Relaxed surfaces of CuAgAu2 (P4/mmm)

Miller indices refer to the conventional cell with roughly a = 2.9 Å, c = 7.6 Å. A slab's termination, or an adsorbate's site, needn't be the most stable one. Unless it was free, the lattice is the bulk crystal's, which may come from another functional.

A (102) slab (7 Ag, 14 Au and 7 Cu atoms), relaxed in r2SCAN:
28
Lattice="2.8921 0 0 0 9.5721 0 0 0 28.4461" pbc="T T F"
Au 1.446 0.566 7.225
Ag 0 3.092 7.262
Au 1.446 5.658 7.365
Cu 0 7.874 7.39
Ag 0 1.349 9.62
Cu 0 6.117 9.57
Au 1.446 8.376 9.563
Au 1.446 3.869 9.702
Au 1.446 6.581 11.791
Cu 0 4.343 11.888
Ag 0 9.143 11.943
Au 1.446 2.101 12.032
Au 1.446 4.826 14.089
Cu 0 2.582 14.223
Ag 0 7.368 14.223
Au 1.446 0.337 14.358
Au 1.446 3.063 16.414
Ag 0 5.592 16.503
Cu 0 0.82 16.558
Au 1.446 8.155 16.655
Au 1.446 1.294 18.744
Ag 0 3.814 18.827
Au 1.446 6.36 18.883
Cu 0 8.618 18.876
Cu 0 6.862 21.056
Au 1.446 9.077 21.081
Ag 0 2.071 21.184
Au 1.446 4.598 21.221

A (001) slab (2 Ag, 4 Au and 2 Cu atoms), relaxed in r2SCAN with the first 3 atoms held:
8
Lattice="2.8921 0 0 0 2.8921 0 0 0 27.5649" pbc="T T F"
Ag 0 0 12.738
Au 1.446 1.446 14.827
Cu 0 0 16.552
Au 1.446 1.446 7.183
Cu 0 0 8.871
Au 1.446 1.446 10.632
Au 1.446 1.446 18.289
Ag 0 0 20.346

A (101) slab (12 Ag, 24 Au and 12 Cu atoms), relaxed in r2SCAN:
48
Lattice="2.8921 0 0 0 16.3136 0 0 0 30.625" pbc="T T F"
Cu 0 16.178 7.571
Au 1.446 14.082 7.929
Au 1.446 6.212 8.023
Ag 0 3.775 8.541
Ag 0 11.661 8.459
Au 1.446 9.255 8.979
Au 1.446 1.35 9.097
Cu 0 7.25 9.916
Cu 0 15.349 9.901
Au 1.446 13.148 10.609
Au 1.446 5.114 10.74
Ag 0 10.642 11.154
Ag 0 2.638 11.261
Au 1.446 0.146 11.829
Au 1.446 8.22 11.897
Cu 0 14.299 12.535
Cu 0 6.13 12.71
Au 1.446 12.129 13.255
Au 1.446 3.996 13.424
Ag 0 9.662 13.926
Ag 0 1.533 13.961
Au 1.446 15.376 14.518
Au 1.446 7.209 14.662
Cu 0 13.234 15.222
Cu 0 5.084 15.403
Au 1.446 11.109 15.963
Au 1.446 2.942 16.107
Ag 0 0.471 16.664
Ag 0 8.656 16.699
Au 1.446 14.322 17.201
Au 1.446 6.189 17.37
Cu 0 12.188 17.915
Cu 0 4.019 18.09
Au 1.446 10.098 18.728
Au 1.446 1.858 18.796
Ag 0 15.68 19.364
Ag 0 7.676 19.471
Au 1.446 13.204 19.885
Au 1.446 5.17 20.016
Cu 0 2.969 20.724
Cu 0 11.068 20.709
Au 1.446 0.654 21.528
Au 1.446 9.063 21.646
Ag 0 14.543 22.084
Ag 0 6.657 22.166
Au 1.446 12.106 22.602
Au 1.446 4.236 22.696
Cu 0 2.14 23.054

A (103) slab (14 Ag, 28 Au and 14 Cu atoms), relaxed in r2SCAN:
56
Lattice="2.8921 0 0 0 23.1037 0 0 0 27.766" pbc="T T F"
Ag 0 2.835 7.359
Au 1.446 5.243 7.802
Au 1.446 16.727 8.008
Cu 0 7.368 8.188
Cu 0 18.874 8.255
Au 1.446 9.528 8.518
Au 1.446 21.044 8.494
Ag 0 0.362 8.933
Ag 0 11.915 9.049
Au 1.446 14.316 9.615
Au 1.446 2.753 9.772
Cu 0 5.003 10.03
Cu 0 16.493 10.167
Au 1.446 7.238 10.417
Au 1.446 18.782 10.5
Ag 0 9.744 11.028
Ag 0 21.274 10.984
Au 1.446 0.589 11.611
Au 1.446 12.209 11.625
Cu 0 14.434 11.922
Cu 0 2.806 12.008
Au 1.446 5.04 12.278
Au 1.446 16.639 12.391
Ag 0 7.545 12.888
Ag 0 19.121 12.979
Au 1.446 21.572 13.521
Au 1.446 10.031 13.55
Cu 0 0.691 13.883
Cu 0 12.243 13.883
Au 1.446 2.914 14.245
Au 1.446 14.455 14.215
Ag 0 5.365 14.787
Ag 0 16.941 14.878
Au 1.446 7.847 15.375
Au 1.446 19.446 15.488
Cu 0 10.052 15.844
Cu 0 21.681 15.758
Au 1.446 12.277 16.141
Au 1.446 0.794 16.155
Ag 0 14.742 16.738
Ag 0 3.212 16.782
Au 1.446 5.704 17.266
Au 1.446 17.248 17.349
Cu 0 7.993 17.599
Cu 0 19.484 17.736
Au 1.446 21.733 17.994
Au 1.446 10.17 18.151
Ag 0 12.571 18.717
Ag 0 1.021 18.833
Au 1.446 14.958 19.248
Au 1.446 3.442 19.272
Cu 0 5.613 19.511
Cu 0 17.118 19.578
Au 1.446 7.759 19.758
Au 1.446 19.244 19.964
Ag 0 21.651 20.407
